Relaxed point defects in Ti2ON2 (P1)

Each is one defect in a periodic cell, named by the atoms that it adds and removes. Nearby atoms may have rearranged, and its site needn't be the most stable one. Unless it was free, the lattice is the bulk crystal's, which may come from another functional.

One interstitial N atom (N33O16Ti32, charge +2, atomic moments summing to 0.8 μB), loosely relaxed in r2SCAN:
81
Lattice="-5.418 3.8463 -6.6824 5.4135 -3.8564 -6.685 -5.44 -7.7077 -0.0018" pbc="T T T"
O -3.202 -4.76 -12.316
O -0.411 -1.504 -12.062
Ti -5.21 -4.995 -11.914
N -4.619 -6.932 -11.694
N -1.677 -6.138 -10.762
N -2.11 -7.423 -10.595
N -1.859 0.059 -10.475
O -2.851 -2.393 -10.398
Ti 0.095 -0.455 -10.327
Ti -2.686 -4.334 -10.233
N -4.668 -4.245 -10.179
O -0.697 -3.895 -10.205
N 1.265 -2.128 -10.101
Ti -2.618 1.843 -10.051
N -4.473 -7.053 -8.947
O -4.621 -1.203 -8.914
Ti -2.607 -0.935 -8.95
O -1.927 -9.067 -8.761
N -6.88 -4.838 -8.748
N 1.286 -4.807 -8.691
Ti -7.721 -3.084 -8.704
Ti -2.493 -6.962 -8.594
Ti 0.371 -3.083 -8.638
O -0.747 -1.32 -8.563
N -0.439 -6.871 -8.373
Ti -4.939 -5.151 -8.361
N -2.831 -4.974 -8.422
N -3.096 0.834 -8.293
Ti -7.54 -0.274 -7.282
Ti -4.913 -7.98 -7.238
O -0.712 -4.023 -7.164
N -6.862 -2.229 -7.163
O -2.855 -1.926 -7.179
O -0.125 -9.642 -7.14
Ti -7.657 -5.736 -7.081
O -8.801 -4.059 -7.126
N 1.232 -2.234 -7.071
Ti 0.532 -5.69 -6.983
Ti -4.964 -1.764 -6.95
Ti -2.305 -9.537 -6.92
N -3.021 -7.588 -6.817
N 2.429 -6.275 -6.791
N -4.656 -3.793 -6.842
N 3.465 -3.807 -6.827
N -5.681 0.116 -6.802
N -5.764 -6.219 -6.731
Ti -2.663 -3.844 -6.73
Ti -5.413 3.818 -6.692
N -0.309 -6.941 -5.665
Ti -8.192 -2.798 -5.742
O -0.422 -0.907 -5.557
N -2.942 0.827 -5.585
Ti 0.086 -2.935 -5.543
O -3.151 -5.356 -5.396
Ti -5.069 -4.957 -5.358
Ti 2.927 -4.983 -5.362
N 1.001 -4.665 -5.247
Ti -2.427 -1.118 -5.24
Ti -2.168 -7.135 -5.09
N -4.368 -1.35 -5.069
Ti -4.859 0.586 -5.06
N -1.733 -9.077 -5.042
N -1.863 -3.098 -5.027
N -7.121 -4.45 -4.853
Ti 0.421 -6.146 -3.965
N -4.513 -3.776 -3.788
N 0.838 -2.368 -3.79
Ti -2.288 1.459 -3.833
O -5.601 -6.22 -3.702
Ti -2.594 -4.295 -3.657
Ti 0.076 -0.518 -3.573
O -3.445 -7.723 -3.539
N -1.436 -5.986 -3.48
N -1.947 -0.448 -3.475
Ti -5.179 -1.974 -3.32
N -1.692 -3.205 -2.299
Ti -5.319 -4.796 -2.233
Ti 0.264 -3.01 -1.983
O -3.449 -5.188 -1.892
Ti -2.188 -1.316 -1.654
N -0.105 -1.092 -1.68

One interstitial Ti atom (N32O16Ti33, charge +4), loosely relaxed in r2SCAN:
81
Lattice="-5.418 3.8463 -6.6824 5.4135 -3.8564 -6.685 -5.44 -7.7077 -0.0018" pbc="T T T"
O -3.109 -4.771 -12.314
O -0.41 -1.503 -12.046
N -4.651 -6.881 -11.688
N -1.93 -6.216 -10.473
Ti -5.787 -5.95 -10.361
O -2.882 -2.324 -10.394
N -1.782 0.188 -10.394
N -4.69 -4.3 -10.266
Ti 0.162 -0.75 -10.296
Ti -2.653 -4.383 -10.236
O -0.738 -3.892 -10.221
N 1.31 -2.233 -10.116
N -4.595 -7.031 -9.035
O -1.966 -8.906 -8.924
O -4.652 -1.218 -8.901
Ti -2.63 -0.922 -8.92
N -6.821 -4.922 -8.777
Ti -2.422 -6.855 -8.663
N 1.242 -4.849 -8.72
Ti -7.756 -3.087 -8.648
Ti 0.377 -3.128 -8.604
O -0.734 -1.411 -8.618
N -2.874 -4.937 -8.367
N -0.454 -6.861 -8.301
N -3.196 0.861 -8.311
Ti -4.882 -5.016 -8.134
Ti -4.898 -7.972 -7.265
Ti -7.543 -0.287 -7.295
O -0.175 -9.612 -7.228
O -8.829 -4.028 -7.155
O -0.726 -3.998 -7.166
O -2.851 -1.894 -7.174
N -6.868 -2.268 -7.114
N 1.253 -2.244 -7.093
Ti -2.323 -9.479 -6.987
Ti -7.612 -5.682 -6.974
Ti 0.535 -5.624 -7.016
Ti -4.967 -1.767 -6.942
N -3.042 -7.598 -6.817
N 2.415 -6.264 -6.772
N 3.465 -3.786 -6.832
N -5.71 0.111 -6.796
N -5.674 -6.223 -6.74
N -4.648 -3.739 -6.742
Ti -5.429 3.807 -6.688
Ti -2.655 -3.853 -6.647
Ti 0.408 -8.573 -5.719
N -0.331 -6.845 -5.663
N -2.976 0.762 -5.657
Ti -8.047 -2.954 -5.572
Ti 0.045 -2.918 -5.563
O -0.451 -0.91 -5.604
O -3.137 -5.352 -5.377
Ti 2.899 -4.985 -5.373
Ti -5.217 -4.958 -5.293
N -7.158 -4.649 -5.225
N 0.998 -4.629 -5.24
Ti -2.451 -1.128 -5.244
N -1.631 -9.055 -5.052
Ti -2.202 -7.119 -5.063
Ti -4.867 0.517 -5.084
N -1.874 -3.093 -5.003
N -4.418 -1.384 -5.05
Ti -2.244 1.532 -3.958
Ti 0.421 -6.099 -3.94
N -4.568 -3.766 -3.776
N 0.705 -2.382 -3.793
O -5.599 -6.224 -3.723
Ti -2.621 -4.318 -3.643
Ti 0 -0.506 -3.568
O -3.457 -7.767 -3.537
N -1.964 -0.411 -3.491
N -1.454 -6.001 -3.443
Ti -5.351 -1.996 -3.349
Ti 2.524 -2.016 -3.323
Ti -5.345 -4.768 -2.307
N -1.746 -3.203 -2.29
O -3.47 -5.21 -1.904
Ti 0.217 -3.009 -1.93
Ti -2.218 -1.298 -1.677
N -0.142 -1.083 -1.677

One interstitial Ti atom (N32O16Ti33, charge +5, atomic moments summing to 0.7 μB), loosely relaxed in r2SCAN:
81
Lattice="-5.418 3.8463 -6.6824 5.4135 -3.8564 -6.685 -5.44 -7.7077 -0.0018" pbc="T T T"
O -3.11 -4.764 -12.299
O -0.424 -1.498 -12.036
N -4.653 -6.875 -11.692
N -1.93 -6.217 -10.472
O -2.885 -2.325 -10.391
N -1.781 0.212 -10.379
Ti -5.771 -5.971 -10.343
N -4.708 -4.303 -10.258
Ti 0.175 -0.751 -10.297
Ti -2.646 -4.393 -10.23
O -0.742 -3.891 -10.215
N 1.307 -2.237 -10.118
N -4.585 -7.038 -9.029
O -1.969 -8.907 -8.919
O -4.651 -1.208 -8.89
Ti -2.636 -0.969 -8.918
N -6.825 -4.932 -8.795
Ti -2.423 -6.862 -8.661
N 1.24 -4.855 -8.723
Ti -7.767 -3.063 -8.644
Ti 0.376 -3.142 -8.611
O -0.734 -1.406 -8.63
N -2.875 -4.941 -8.36
N -0.457 -6.86 -8.303
N -3.136 0.86 -8.318
Ti -4.876 -5.021 -8.137
Ti -4.904 -7.978 -7.262
Ti -7.548 -0.286 -7.285
O -0.172 -9.618 -7.233
O -8.827 -4.032 -7.155
O -0.725 -4 -7.167
O -2.851 -1.889 -7.177
N -6.87 -2.262 -7.109
N 1.252 -2.25 -7.096
Ti -2.327 -9.486 -6.988
Ti -7.617 -5.686 -6.951
Ti 0.521 -5.627 -7.021
Ti -4.967 -1.773 -6.938
N -3.046 -7.599 -6.814
N 2.413 -6.263 -6.778
N 3.461 -3.79 -6.832
N -5.708 0.118 -6.805
N -5.68 -6.22 -6.744
N -4.647 -3.744 -6.744
Ti -5.429 3.807 -6.691
Ti -2.653 -3.861 -6.644
Ti 0.407 -8.575 -5.732
N -0.335 -6.85 -5.66
N -2.973 0.762 -5.659
Ti -8.041 -2.955 -5.569
Ti 0.049 -2.919 -5.568
O -0.454 -0.903 -5.608
O -3.134 -5.347 -5.375
Ti 2.891 -5.003 -5.388
Ti -5.222 -4.954 -5.286
N -7.158 -4.646 -5.212
N 0.99 -4.634 -5.24
Ti -2.446 -1.14 -5.238
Ti -2.207 -7.117 -5.069
N -4.42 -1.378 -5.052
Ti -4.868 0.52 -5.088
N -1.631 -9.064 -5.048
N -1.874 -3.086 -5.003
Ti -2.241 1.541 -3.952
Ti 0.411 -6.09 -3.94
N -4.565 -3.766 -3.775
N 0.714 -2.374 -3.799
O -5.599 -6.221 -3.72
Ti -2.624 -4.312 -3.646
Ti -0.001 -0.501 -3.572
O -3.458 -7.756 -3.54
N -1.968 -0.407 -3.493
N -1.458 -5.994 -3.437
Ti -5.354 -2.002 -3.354
Ti 2.528 -1.989 -3.369
Ti -5.348 -4.765 -2.303
N -1.725 -3.2 -2.289
O -3.464 -5.196 -1.9
Ti 0.214 -3.01 -1.939
Ti -2.217 -1.289 -1.685
N -0.137 -1.085 -1.679

One interstitial Ti atom (N32O16Ti33, charge +3, atomic moments summing to 0.9 μB), loosely relaxed in r2SCAN:
81
Lattice="-5.418 3.8463 -6.6824 5.4135 -3.8564 -6.685 -5.44 -7.7077 -0.0018" pbc="T T T"
O -3.085 -4.769 -12.296
O -0.423 -1.514 -12.049
N -4.618 -6.93 -11.695
N -1.927 -6.217 -10.476
Ti -5.776 -5.927 -10.385
O -2.873 -2.32 -10.394
N -1.789 0.179 -10.405
Ti 0.164 -0.73 -10.314
Ti -2.653 -4.378 -10.24
N -4.677 -4.263 -10.233
O -0.735 -3.893 -10.218
N 1.307 -2.23 -10.118
N -4.583 -7.032 -9.038
O -1.964 -8.904 -8.923
O -4.652 -1.211 -8.902
Ti -2.626 -0.917 -8.931
N -6.825 -4.911 -8.776
Ti -2.431 -6.853 -8.667
N 1.24 -4.852 -8.72
Ti -7.75 -3.093 -8.646
Ti 0.379 -3.13 -8.602
O -0.733 -1.407 -8.624
N -2.867 -4.938 -8.358
N -0.46 -6.856 -8.307
N -3.189 0.865 -8.312
Ti -4.878 -5.012 -8.148
Ti -4.895 -7.969 -7.278
Ti -7.558 -0.299 -7.288
O -0.175 -9.642 -7.244
O -8.826 -4.033 -7.165
O -0.725 -3.997 -7.164
O -2.85 -1.895 -7.175
N -6.863 -2.266 -7.114
N 1.251 -2.245 -7.094
Ti -2.317 -9.483 -6.974
Ti -7.604 -5.68 -6.981
Ti 0.542 -5.644 -6.998
Ti -4.965 -1.768 -6.946
N -3.046 -7.592 -6.83
N 2.424 -6.261 -6.769
N 3.46 -3.789 -6.835
N -5.71 0.106 -6.799
N -5.673 -6.223 -6.747
N -4.647 -3.744 -6.744
Ti -5.42 3.812 -6.694
Ti -2.653 -3.851 -6.645
Ti 0.394 -8.599 -5.669
N -0.357 -6.826 -5.667
N -2.977 0.761 -5.657
Ti -8.052 -2.953 -5.561
Ti 0.048 -2.917 -5.568
O -0.452 -0.908 -5.608
O -3.139 -5.35 -5.377
Ti 2.901 -4.978 -5.37
Ti -5.224 -4.959 -5.285
N -7.153 -4.653 -5.227
N 0.998 -4.626 -5.244
Ti -2.449 -1.128 -5.245
N -1.682 -9.064 -5.059
Ti -2.203 -7.116 -5.07
N -4.418 -1.385 -5.051
Ti -4.867 0.518 -5.086
N -1.873 -3.092 -4.999
Ti -2.247 1.539 -3.958
Ti 0.411 -6.104 -3.941
N -4.567 -3.769 -3.773
N 0.705 -2.379 -3.794
O -5.601 -6.225 -3.722
Ti -2.625 -4.314 -3.639
Ti -0.003 -0.507 -3.566
O -3.467 -7.764 -3.525
N -1.968 -0.411 -3.493
N -1.459 -5.996 -3.44
Ti -5.352 -2.002 -3.348
Ti 2.53 -2.012 -3.336
Ti -5.351 -4.758 -2.276
N -1.744 -3.203 -2.286
O -3.463 -5.207 -1.9
Ti 0.222 -3.013 -1.934
Ti -2.222 -1.301 -1.676
N -0.144 -1.087 -1.678

O in place of one N atom (N31O17Ti32, charge +1), loosely relaxed in r2SCAN:
80
Lattice="-5.418 3.8463 -6.6824 5.4135 -3.8564 -6.685 -5.44 -7.7077 -0.0018" pbc="T T T"
O -3.162 -4.774 -12.267
O -0.431 -1.496 -12.083
Ti -5.168 -4.976 -11.908
N -4.592 -6.952 -11.694
N -1.901 -6.215 -10.478
N -1.862 0.076 -10.477
O -2.902 -2.369 -10.431
Ti -2.663 -4.372 -10.262
Ti 0.093 -0.455 -10.336
N -4.682 -4.245 -10.173
O -0.737 -3.871 -10.213
N 1.262 -2.124 -10.138
Ti -2.633 1.847 -10.032
N -4.437 -7.063 -8.974
O -1.945 -8.906 -8.911
O -4.66 -1.206 -8.934
Ti -2.628 -0.905 -8.933
Ti -2.449 -6.855 -8.66
N -6.884 -4.809 -8.713
N 1.245 -4.815 -8.713
Ti -7.778 -3.118 -8.574
Ti 0.379 -3.073 -8.642
O -0.751 -1.318 -8.57
Ti -4.925 -5.151 -8.359
N -2.848 -4.946 -8.379
N -0.42 -6.864 -8.307
N -3.115 0.845 -8.313
Ti -4.873 -7.992 -7.277
Ti -7.566 -0.273 -7.278
O -0.167 -9.618 -7.175
O -8.856 -3.975 -7.183
O -0.717 -3.99 -7.156
O -2.883 -1.914 -7.172
N -6.875 -2.24 -7.102
N 1.259 -2.233 -7.095
Ti -2.269 -9.488 -6.953
Ti -7.584 -5.681 -6.981
Ti 0.53 -5.667 -6.988
Ti -4.96 -1.773 -6.93
N -3.002 -7.586 -6.799
N -5.709 -6.268 -6.787
N 2.418 -6.259 -6.794
N -4.674 -3.792 -6.842
N 3.455 -3.784 -6.849
N -5.698 0.114 -6.815
Ti -2.699 -3.865 -6.697
N -0.315 -6.922 -5.624
Ti 0.068 -2.907 -5.554
O -0.445 -0.914 -5.582
N -2.995 0.777 -5.648
Ti -8.069 -2.909 -5.538
O -3.122 -5.339 -5.37
Ti -5.222 -4.968 -5.361
Ti 2.917 -4.958 -5.366
N -7.143 -4.642 -5.253
N 0.985 -4.647 -5.238
Ti -2.451 -1.115 -5.223
N -1.718 -9.086 -5.063
Ti -2.199 -7.158 -5.106
Ti -4.875 0.581 -5.079
N -1.881 -3.08 -5.005
N -4.425 -1.37 -5.049
Ti 0.464 -6.135 -3.95
Ti -2.284 1.568 -3.956
N -4.558 -3.757 -3.789
N 0.825 -2.347 -3.801
O -5.595 -6.206 -3.731
Ti -2.665 -4.271 -3.664
Ti 0.062 -0.501 -3.58
O -3.43 -7.71 -3.542
N -1.956 -0.39 -3.492
O -1.452 -5.979 -3.446
Ti -5.339 -1.984 -3.333
N -1.715 -3.203 -2.303
Ti -5.34 -4.765 -2.237
Ti 0.266 -2.984 -1.973
O -3.443 -5.171 -1.91
Ti -2.213 -1.298 -1.685
N -0.127 -1.08 -1.694
Ti 0.007 -0.01 -0.013

O in place of one Ti atom (N32O17Ti31, charge +2), loosely relaxed in r2SCAN:
80
Lattice="-5.418 3.8463 -6.6824 5.4135 -3.8564 -6.685 -5.44 -7.7077 -0.0018" pbc="T T T"
O -3.166 -4.819 -12.294
O -0.418 -1.489 -12.131
Ti -5.186 -5.022 -12.007
N -4.59 -6.972 -11.693
N -1.931 -6.264 -10.482
N -1.861 0.059 -10.467
O -2.867 -2.394 -10.399
Ti -2.742 -4.366 -10.252
O -0.692 -3.874 -10.35
Ti 0.089 -0.429 -10.344
N -4.7 -4.287 -10.208
N 1.219 -2.071 -10.133
Ti -8.055 -5.849 -10.038
Ti -0.199 -5.605 -9.662
N -4.531 -7.061 -8.961
O -4.647 -1.231 -8.997
Ti -2.592 -0.919 -8.956
O -2.103 -8.886 -8.899
Ti -2.595 -7.028 -8.783
N -6.919 -4.85 -8.718
N 1.246 -4.773 -8.643
Ti -7.841 -3.09 -8.618
Ti 0.405 -2.974 -8.56
Ti -5.117 0.888 -8.642
O 0.285 -7.32 -8.498
O -0.798 -1.348 -8.505
Ti -4.963 -5.137 -8.392
N -2.844 -4.915 -8.414
N -3.118 0.808 -8.296
N -0.748 -6.582 -8.075
Ti -5.025 -1.871 -7.267
Ti -7.598 -0.344 -7.295
Ti -4.873 -7.976 -7.249
O -8.868 -4.021 -7.169
O -0.744 -3.903 -7.175
O -0.19 -9.646 -7.125
N -6.898 -2.319 -7.114
N 1.28 -2.21 -7.075
Ti -2.211 -9.46 -7.026
Ti -7.677 -5.698 -7.01
O -3.008 -1.895 -7.04
Ti 0.625 -5.696 -6.928
N -4.69 -3.848 -6.904
N 3.445 -3.766 -6.855
N -3.043 -7.543 -6.792
N -5.784 -6.297 -6.809
N 2.525 -6.28 -6.741
Ti -2.728 -3.892 -6.677
N -5.619 -0.104 -6.707
N -0.277 -6.967 -5.683
O -0.424 -0.913 -5.576
N -3.066 0.687 -5.58
Ti 0.091 -2.958 -5.539
Ti -8.074 -2.939 -5.55
Ti -5.311 -5.155 -5.4
Ti 2.94 -4.925 -5.383
N 1.01 -4.656 -5.267
O -3.234 -5.254 -5.228
N -7.182 -4.689 -5.24
Ti -2.246 -1.137 -5.247
N -1.729 -9.066 -5.056
Ti -2.198 -7.18 -5.091
Ti -4.953 0.784 -5.072
N -1.814 -3.095 -4.987
N -4.234 -2.118 -4.541
N -4.764 -3.147 -4.349
Ti 0.482 -6.218 -4.022
O -5.635 -6.313 -3.923
Ti -2.258 1.56 -3.91
N 0.82 -2.359 -3.762
O -3.438 -7.731 -3.552
Ti -2.388 -4.481 -3.569
N -1.357 -6.045 -3.472
N -1.971 -0.457 -3.474
Ti 0.068 -0.482 -3.533
N -1.646 -3.208 -2.254
O -3.287 -5.162 -2.037
Ti -2.179 -1.319 -1.655
N -0.121 -1.082 -1.672
Ti -5.417 -7.603 -0.068

O in place of one Ti atom (N32O17Ti31, charge +4), loosely relaxed in r2SCAN:
80
Lattice="-5.418 3.8463 -6.6824 5.4135 -3.8564 -6.685 -5.44 -7.7077 -0.0018" pbc="T T T"
O -3.157 -4.804 -12.28
O -0.405 -1.482 -12.117
Ti -5.19 -5.037 -11.993
N -4.61 -6.941 -11.681
Ti -4.913 -2.361 -10.641
N -1.954 -6.269 -10.454
N -1.848 0.061 -10.462
O -2.845 -2.396 -10.376
Ti 0.083 -0.434 -10.355
Ti -2.723 -4.379 -10.255
O -0.698 -3.89 -10.327
N -4.689 -4.267 -10.198
N 1.202 -2.091 -10.113
Ti -8.051 -5.856 -10.035
Ti -0.171 -5.618 -9.684
O -4.643 -1.221 -8.99
O -2.163 -8.908 -8.876
N -4.52 -7.061 -8.949
Ti -2.59 -0.918 -8.939
Ti -2.648 -6.973 -8.725
N -6.925 -4.841 -8.713
N 1.216 -4.849 -8.669
Ti -7.847 -3.09 -8.607
Ti 0.397 -2.978 -8.581
Ti -5.109 0.901 -8.627
O -0.78 -1.35 -8.498
Ti -5.012 -5.132 -8.385
N -2.776 -4.964 -8.375
N -3.111 0.813 -8.291
N -0.501 -7.013 -8.225
Ti -5.017 -1.861 -7.257
Ti -4.886 -7.995 -7.223
O -8.871 -4.002 -7.157
Ti -7.58 -0.335 -7.248
O -0.192 -9.622 -7.116
O -0.709 -4.019 -7.131
N -6.882 -2.316 -7.093
N 1.253 -2.217 -7.067
O -2.982 -1.903 -7.055
Ti -2.225 -9.465 -7.022
Ti -7.695 -5.692 -6.992
N -4.677 -3.851 -6.941
N -3.048 -7.519 -6.792
N -5.797 -6.291 -6.812
Ti 0.586 -5.594 -6.794
N 3.444 -3.762 -6.84
N 2.457 -6.261 -6.746
Ti -2.722 -3.887 -6.666
N -5.618 -0.085 -6.702
N -0.294 -6.916 -5.734
N -3.066 0.708 -5.574
Ti -8.071 -2.937 -5.522
Ti 0.088 -2.927 -5.503
O -0.41 -0.898 -5.549
Ti -5.319 -5.149 -5.398
Ti 2.989 -4.946 -5.376
Ti -2.241 -1.093 -5.256
O -3.257 -5.212 -5.187
N -7.188 -4.685 -5.229
N 1.038 -4.638 -5.197
Ti -2.217 -7.163 -5.077
Ti -4.935 0.783 -5.068
N -1.729 -9.04 -5.046
N -1.822 -3.063 -4.988
N -4.307 -1.987 -4.7
N -4.824 -3.028 -4.573
O -5.64 -6.299 -3.909
Ti -2.246 1.59 -3.872
N 0.825 -2.356 -3.758
O -3.442 -7.714 -3.536
N -1.356 -6.047 -3.474
Ti -2.353 -4.456 -3.549
Ti 0.065 -0.469 -3.519
N -1.985 -0.443 -3.466
O -5.221 -3.793 -2.327
N -1.639 -3.185 -2.229
O -3.254 -5.132 -1.983
Ti -2.186 -1.316 -1.658
N -0.123 -1.073 -1.663
Ti -5.42 -7.589 -0.068

O in place of one Ti atom (N32O17Ti31, charge -2), loosely relaxed in r2SCAN:
80
Lattice="-5.418 3.8463 -6.6824 5.4135 -3.8564 -6.685 -5.44 -7.7077 -0.0018" pbc="T T T"
O -3.139 -4.81 -12.247
O -0.441 -1.502 -12.08
Ti -5.198 -5.037 -11.936
N -4.575 -6.983 -11.662
N -1.842 -6.26 -10.457
N -1.863 0.072 -10.471
O -2.885 -2.383 -10.386
Ti 0.063 -0.504 -10.354
Ti -2.665 -4.387 -10.223
N -4.689 -4.267 -10.185
O -0.737 -3.871 -10.242
N 1.247 -2.148 -10.155
Ti -2.628 1.856 -10.01
N -4.543 -7.078 -8.978
O -2.093 -8.898 -8.909
O -4.649 -1.206 -8.929
Ti -2.632 -0.921 -8.94
Ti -2.632 -7.011 -8.801
N 1.215 -4.892 -8.724
N -6.896 -4.828 -8.712
Ti 0.377 -3.104 -8.655
Ti -7.777 -3.022 -8.65
O -0.771 -1.362 -8.581
N -2.891 -4.969 -8.39
O 0.179 -7.416 -8.257
Ti -4.956 -5.128 -8.329
N -3.117 0.841 -8.305
N -0.782 -6.644 -7.992
Ti -4.911 -7.996 -7.256
O -0.729 -3.966 -7.165
O -2.881 -1.918 -7.177
O -0.211 -9.683 -7.081
O -8.853 -3.983 -7.15
N -6.847 -2.265 -7.067
N 1.25 -2.249 -7.118
Ti -2.243 -9.474 -7.029
Ti -7.581 -5.67 -6.999
Ti -4.969 -1.77 -6.978
Ti 0.593 -5.661 -6.925
N 3.429 -3.79 -6.855
N -3.043 -7.602 -6.816
N -5.726 -6.254 -6.801
N -4.67 -3.788 -6.841
N -5.685 0.114 -6.836
N 2.505 -6.274 -6.749
Ti -2.723 -3.898 -6.696
N -0.274 -6.961 -5.658
Ti -8.053 -2.931 -5.558
Ti 0.055 -2.932 -5.563
O -0.473 -0.93 -5.61
N -2.98 0.776 -5.633
O -3.132 -5.362 -5.385
Ti 2.95 -4.95 -5.374
N 0.997 -4.646 -5.254
Ti -5.229 -4.971 -5.249
N -7.151 -4.645 -5.227
Ti -2.427 -1.143 -5.225
Ti -2.189 -7.154 -5.069
N -4.431 -1.35 -5.081
Ti -4.861 0.607 -5.1
N -1.732 -9.069 -5.04
N -1.883 -3.089 -5.007
O -5.624 -6.349 -3.964
Ti 0.426 -6.186 -3.96
N -4.52 -3.695 -3.871
Ti -2.227 1.57 -3.934
N 0.824 -2.345 -3.812
Ti -2.686 -4.323 -3.603
Ti 0.039 -0.506 -3.576
O -3.445 -7.725 -3.524
N -1.428 -6.025 -3.48
Ti -5.264 -2.01 -3.487
N -1.98 -0.428 -3.48
N -1.704 -3.187 -2.311
Ti 0.262 -2.988 -1.969
O -3.302 -5.177 -1.897
Ti -2.206 -1.32 -1.671
N -0.129 -1.082 -1.688
Ti -2.183 -4.163 -0.624
Ti -5.412 -7.653 -0.034

O in place of one Ti atom (N32O17Ti31, charge -4), loosely relaxed in r2SCAN:
80
Lattice="-5.418 3.8463 -6.6824 5.4135 -3.8564 -6.685 -5.44 -7.7077 -0.0018" pbc="T T T"
O -3.187 -4.794 -12.294
O -0.455 -1.51 -12.058
Ti -5.203 -5.001 -11.965
N -4.589 -6.988 -11.658
N -1.964 -6.227 -10.486
N -1.873 0.065 -10.462
O -2.872 -2.396 -10.409
Ti 0.085 -0.473 -10.312
Ti -2.699 -4.402 -10.203
N -4.688 -4.295 -10.177
O -0.74 -3.933 -10.183
N 1.236 -2.149 -10.148
Ti -8.05 -5.841 -9.999
N -4.506 -7.064 -8.951
O -2.116 -8.934 -8.88
O -4.619 -1.213 -8.907
Ti -2.631 -0.91 -8.927
Ti -2.397 -6.948 -8.66
N -6.89 -4.827 -8.687
N 1.273 -4.807 -8.681
Ti 0.386 -3.081 -8.63
Ti -7.795 -3.019 -8.6
O -0.772 -1.348 -8.558
Ti -5.125 0.866 -8.601
N -2.901 -4.92 -8.36
Ti -4.946 -5.155 -8.325
N -3.096 0.836 -8.277
N -0.646 -6.501 -8.171
Ti -7.599 -0.321 -7.294
Ti -4.877 -7.955 -7.249
O -8.873 -3.967 -7.17
O -0.723 -3.942 -7.155
O -0.208 -9.681 -7.087
N -6.86 -2.262 -7.052
N 1.261 -2.235 -7.099
O -2.886 -1.918 -7.145
Ti -2.242 -9.474 -7.029
Ti -7.55 -5.669 -6.973
Ti 0.505 -5.615 -7.01
Ti -4.956 -1.783 -6.911
N -3.017 -7.603 -6.779
N 2.447 -6.288 -6.785
N -5.711 -6.24 -6.76
N -4.682 -3.79 -6.802
N 3.426 -3.799 -6.839
N -5.69 0.111 -6.799
Ti -0.014 -11.518 -6.699
Ti -2.74 -3.911 -6.67
N -0.277 -6.968 -5.633
O -0.467 -0.949 -5.599
N -2.984 0.761 -5.612
Ti -8.096 -2.923 -5.532
Ti 0.087 -2.921 -5.545
O -3.097 -5.368 -5.369
Ti 2.918 -4.978 -5.371
Ti -5.246 -4.908 -5.156
N -7.195 -4.653 -5.244
N 0.99 -4.644 -5.22
Ti -2.468 -1.146 -5.204
Ti -2.169 -7.162 -5.054
N -4.437 -1.358 -5.053
Ti -4.88 0.559 -5.055
N -1.726 -9.081 -5.017
N -1.838 -3.096 -4.997
O -5.639 -6.436 -4.042
Ti 0.454 -6.2 -3.969
Ti -2.246 1.55 -3.925
N -4.259 -3.581 -3.85
N 0.846 -2.357 -3.786
Ti -2.453 -4.351 -3.602
Ti 0.032 -0.531 -3.585
O -3.443 -7.73 -3.501
N -1.978 -0.444 -3.463
N -1.384 -6.052 -3.442
O -5.411 -4.158 -3.316
Ti -5.399 -2.082 -3.266
N -1.641 -3.188 -2.283
O -3.29 -5.152 -1.921
N -0.122 -1.085 -1.664
Ti -2.202 -1.324 -1.641

O in place of one Ti atom (N32O17Ti31, charge +3, atomic moments summing to 0.8 μB), loosely relaxed in r2SCAN:
80
Lattice="-5.418 3.8463 -6.6824 5.4135 -3.8564 -6.685 -5.44 -7.7077 -0.0018" pbc="T T T"
O -3.167 -4.806 -12.288
O -0.411 -1.486 -12.117
Ti -5.192 -5.02 -11.994
N -4.61 -6.95 -11.682
Ti -4.925 -2.37 -10.658
N -1.963 -6.254 -10.458
N -1.853 0.06 -10.462
O -2.856 -2.395 -10.382
O -0.704 -3.875 -10.334
Ti 0.086 -0.433 -10.343
Ti -2.734 -4.38 -10.239
N -4.691 -4.28 -10.195
N 1.206 -2.088 -10.114
Ti -8.055 -5.854 -10.032
Ti -0.169 -5.616 -9.73
N -4.507 -7.071 -8.954
O -4.644 -1.221 -8.981
O -2.145 -8.902 -8.876
Ti -2.594 -0.918 -8.943
Ti -2.624 -6.962 -8.717
N -6.922 -4.851 -8.714
N 1.21 -4.834 -8.669
Ti -7.832 -3.09 -8.6
Ti 0.398 -2.985 -8.577
Ti -5.112 0.898 -8.633
O -0.786 -1.354 -8.502
Ti -4.996 -5.138 -8.385
N -2.796 -4.958 -8.374
N -3.116 0.812 -8.289
N -0.497 -6.919 -8.217
Ti -7.582 -0.342 -7.254
Ti -4.879 -7.991 -7.232
O -8.87 -4.008 -7.157
Ti -5.011 -1.864 -7.249
O -0.193 -9.627 -7.117
O -0.718 -3.999 -7.133
N -6.884 -2.312 -7.086
N 1.258 -2.215 -7.071
O -2.978 -1.902 -7.058
Ti -2.226 -9.461 -7.024
Ti -7.688 -5.694 -6.997
N -4.676 -3.853 -6.94
N -3.044 -7.522 -6.786
N -5.79 -6.292 -6.81
N 2.449 -6.265 -6.751
Ti 0.591 -5.615 -6.833
N 3.44 -3.763 -6.84
Ti -2.722 -3.886 -6.661
N -5.621 -0.087 -6.698
N -0.281 -6.924 -5.688
O -0.413 -0.904 -5.556
N -3.062 0.705 -5.574
Ti -8.082 -2.934 -5.523
Ti 0.086 -2.94 -5.511
Ti -5.315 -5.145 -5.4
Ti 2.969 -4.939 -5.37
Ti -2.242 -1.1 -5.25
O -3.249 -5.224 -5.193
N -7.186 -4.683 -5.23
N 1.033 -4.643 -5.216
Ti -2.199 -7.169 -5.073
Ti -4.937 0.787 -5.069
N -1.73 -9.048 -5.044
N -1.821 -3.07 -4.981
N -4.309 -2 -4.7
N -4.814 -3.052 -4.559
O -5.636 -6.299 -3.915
Ti -2.244 1.593 -3.874
N 0.82 -2.353 -3.757
O -3.439 -7.721 -3.532
N -1.36 -6.045 -3.46
Ti -2.365 -4.468 -3.544
Ti 0.068 -0.474 -3.515
N -1.982 -0.442 -3.466
O -5.201 -3.744 -2.307
N -1.645 -3.19 -2.228
O -3.257 -5.153 -1.99
Ti -2.192 -1.314 -1.658
N -0.128 -1.076 -1.66
Ti -5.422 -7.591 -0.061
